Relaxed crystal structures

Mg2Nb2O7 (C2/c), relaxed in HSE06:
{"group": "C2/c", "cell": {"a": 12.323, "b": 5.056, "c": 7.653, "beta": 94.94}, "sites": [["Mg", "8f", 0.9158, 0.0044, 0.1168], ["Nb", "8f", 0.857, 0.5061, 0.3224], ["O", "4e", 0, 0.326, 0.25], ["O", "8f", 0.9295, 0.8286, 0.376], ["O", "8f", 0.8593, 0.3596, 0.5408], ["O", "8f", 0.783, 0.8204, 0.6958]]}

Be2Nb2O7 (P-1), relaxed in HSE06:
{"group": "P-1", "cell": {"a": 5.114, "b": 5.004, "c": 4.713, "alpha": 100.07, "beta": 99.61, "gamma": 100.85}, "sites": [["Be", "2i", 0.2136, 0.6152, 0.4777], ["Nb", "2i", 0.3069, 0.2035, 0.899], ["O", "1a", 0, 0, 0], ["O", "2i", 0.3569, 0.5533, 0.1979], ["O", "2i", 0.4091, 0.8669, 0.7381], ["O", "2i", 0.0994, 0.3314, 0.604]]}

Nb2O5 (C2/c), relaxed in HSE06:
{"group": "C2/c", "cell": {"a": 12.739, "b": 4.89, "c": 5.581, "beta": 104.17}, "sites": [["Nb", "8f", 0.141, 0.2436, 0.2526], ["O", "4e", 0, 0.1126, 0.25], ["O", "8f", 0.3886, 0.0531, 0.0205], ["O", "8f", 0.2949, 0.4321, 0.3729]]}

Be2Nb2O7 (P-1), relaxed in r2SCAN:
{"group": "P-1", "cell": {"a": 5.124, "b": 5.02, "c": 4.724, "alpha": 100.25, "beta": 99.55, "gamma": 100.83}, "sites": [["Be", "2i", 0.213, 0.6153, 0.4765], ["Nb", "2i", 0.3073, 0.2029, 0.8969], ["O", "1a", 0, 0, 0], ["O", "2i", 0.3542, 0.5547, 0.1965], ["O", "2i", 0.4104, 0.8651, 0.7364], ["O", "2i", 0.0997, 0.3303, 0.6003]]}

Mg2Nb2O7 (C2/m), relaxed in HSE06:
{"group": "C2/m", "cell": {"a": 11.327, "b": 3.892, "c": 6.17, "beta": 89.85}, "sites": [["Mg", "4i", 0.2203, 0, 0.1761], ["Nb", "4i", 0.9253, 0, 0.2851], ["O", "2a", 0, 0, 0], ["O", "4i", 0.7669, 0, 0.158], ["O", "4i", 0.3983, 0, 0.2856], ["O", "4i", 0.0943, 0, 0.3967]]}

Sc2Ti2O7 (C2/m), relaxed in HSE06:
{"group": "C2/m", "cell": {"a": 10.817, "b": 3.866, "c": 6.326, "beta": 95.52}, "sites": [["Sc", "4i", 0.2131, 0, 0.1823], ["Ti", "4i", 0.9375, 0, 0.2802], ["O", "2a", 0, 0, 0], ["O", "4i", 0.7605, 0, 0.1466], ["O", "4i", 0.4016, 0, 0.2769], ["O", "4i", 0.0996, 0, 0.414]]}

Al2Nb2O7 (C2/m), relaxed in HSE06:
{"group": "C2/m", "cell": {"a": 10.63, "b": 3.773, "c": 6.187, "beta": 93.11}, "sites": [["Al", "4i", 0.2234, 0, 0.1607], ["Nb", "4i", 0.9418, 0, 0.3029], ["O", "2a", 0, 0, 0], ["O", "4i", 0.747, 0, 0.1322], ["O", "4i", 0.3883, 0, 0.2853], ["O", "4i", 0.1233, 0, 0.3823]]}

Be2Nb2O7 (C2), relaxed in HSE06:
{"group": "C2", "cell": {"a": 10.362, "b": 4.031, "c": 5.698, "beta": 82.43}, "sites": [["Be", "4c", 0.2255, 0.08, 0.1591], ["Nb", "4c", 0.903, 0.052, 0.2986], ["O", "2a", 0, 0.1079, 0], ["O", "4c", 0.7607, -0.0386, 0.1206], ["O", "4c", 0.3542, 0, 0.3186], ["O", "4c", 0.0969, 0.0068, 0.3565]]}

Be2Nb2O7 (C2/c), relaxed in HSE06:
{"group": "C2/c", "cell": {"a": 9.844, "b": 5.354, "c": 9.406, "beta": 100.84}, "sites": [["Be", "8f", 0.7699, 0.9975, 0.6613], ["Nb", "8f", 0.9545, 0.2488, 0.9199], ["O", "4e", 0, 0.6231, 0.25], ["O", "8f", 0.9087, 0.0272, 0.0839], ["O", "8f", 0.8724, 0.5579, 0.9611], ["O", "8f", 0.7799, 0.1867, 0.8001]]}

Be2Nb2O7 (P-1), relaxed in HSE06:
{"group": "P-1", "cell": {"a": 5.699, "b": 5.509, "c": 9.544, "alpha": 91.74, "beta": 101.59, "gamma": 59.99}, "sites": [["Be", "2i", 0.5623, 0.3031, 0.6464], ["Be", "2i", 0.4611, 0.7136, 0.8468], ["Nb", "2i", 0.9665, 0.268, 0.9185], ["Nb", "2i", 0.1334, 0.1703, 0.5829], ["O", "2i", -0.0203, 0.6362, 0.2491], ["O", "2i", 0.8206, 0.1353, 0.0807], ["O", "2i", 0.1788, 0.9159, 0.4182], ["O", "2i", 0.7422, 0.6753, 0.9642], ["O", "2i", 0.2706, 0.406, 0.5439], ["O", "2i", 0.5871, 0.3898, 0.8024], ["O", "2i", 0.4172, 0.8953, 0.7027]]}

Be2Nb2O7 (C2/c), relaxed in HSE06:
{"group": "C2/c", "cell": {"a": 4.914, "b": 18.944, "c": 4.894, "beta": 105.6}, "sites": [["Be", "8f", 0.3525, 0.3966, 0.3738], ["Nb", "4e", 0, 0.2431, 0.25], ["Nb", "4e", 0, 0.5542, 0.25], ["O", "4c", 0.25, 0.25, 0], ["O", "8f", 0.2496, 0.3205, 0.4856], ["O", "8f", 0.7008, 0.3983, 0.4743], ["O", "8f", 0.2075, 0.4631, 0.4772]]}
